Computed properties of CdTl4Sb4S (R3m)

CdTl4Sb4S was modelled from CdIn4Sb4Se (R3m; itself a constructed crystal) by replacing In by Tl, then replacing Se by S.

Structure relaxed by r2SCAN in our DFT code. Relaxed separately: PBEsol (our DFT code) and the machine-learned potential PET-MAD-S 1.6.

Computing times, on virtual CPUs of a shared AMD EPYC server
Method | k-points | One run
r2SCAN (our DFT code) | 6×6×6 | 2.8 min on 1 CPU
PBEsol (our DFT code) | 6×6×6 | 1.8 min on 1 CPU
LAK (VASP) | 6×6×6 | not given
HSE12s (our DFT code) | 4×4×4 | 2 min on 4 CPUs
HSE06 (our DFT code) | 4×4×4 | 2.4 min on 4 CPUs
PET-MAD-S 1.6 | n/a | under 1 s on 1 CPU
One run is the wall time to compute the 10-atom cell from scratch, at fixed geometry with those k-points, plus any analysis of its bands, orbitals and charges, which differs between methods. Semilocal runs correct the energies, forces and stresses of HSE12s (our DFT code) and HSE06 (our DFT code) for a coarse k-mesh, and a single run's time leaves them out.

The formation energy's elemental references include the S8 molecule.

The crystal is trigonal (R3m). Its primitive cell in extended XYZ format, in Å:
10
Lattice="4.6549 0 0 -2.3274 -4.0312 0 0 2.6875 -18.7442" pbc="T T T"
S 0 -2.687 -0.781
Cd 0 0 -0.12
Tl 0 0 -11.168
Tl 0 -2.687 -3.411
Tl 2.327 1.344 -15.068
Tl 2.327 -1.344 -7.265
Sb 0 0 -8.263
Sb 2.327 1.344 -12.167
Sb 2.327 -1.344 -4.358
Sb 2.327 -1.344 -16.055

Cd has 3 S at 2.77 and 1 Sb at 2.81 Å.

Formation energy (eV/atom): r2SCAN gives −0.026, PBEsol gives 0.077, PET-MAD-S 1.6 gives −0.038
Volume per atom (Å³): r2SCAN gives 35.17, PBEsol gives 34.42, PET-MAD-S 1.6 gives 35.07
Bulk modulus (GPa): PBEsol gives 38, PET-MAD-S 1.6 gives 41
Shear modulus (GPa): PBEsol gives 14, PET-MAD-S 1.6 gives 15
Debye temperature from elasticity (K): PBEsol gives 146, PET-MAD-S 1.6 gives 150
Highest TO phonon at Γ (cm⁻¹): r2SCAN gives 242, PBEsol gives 238, PET-MAD-S 1.6 gives 242

It has no band gap in r2SCAN. It has none in HSE12s or HSE06 either.

At 0 K, r2SCAN finds no imaginary vibration at the zone centre.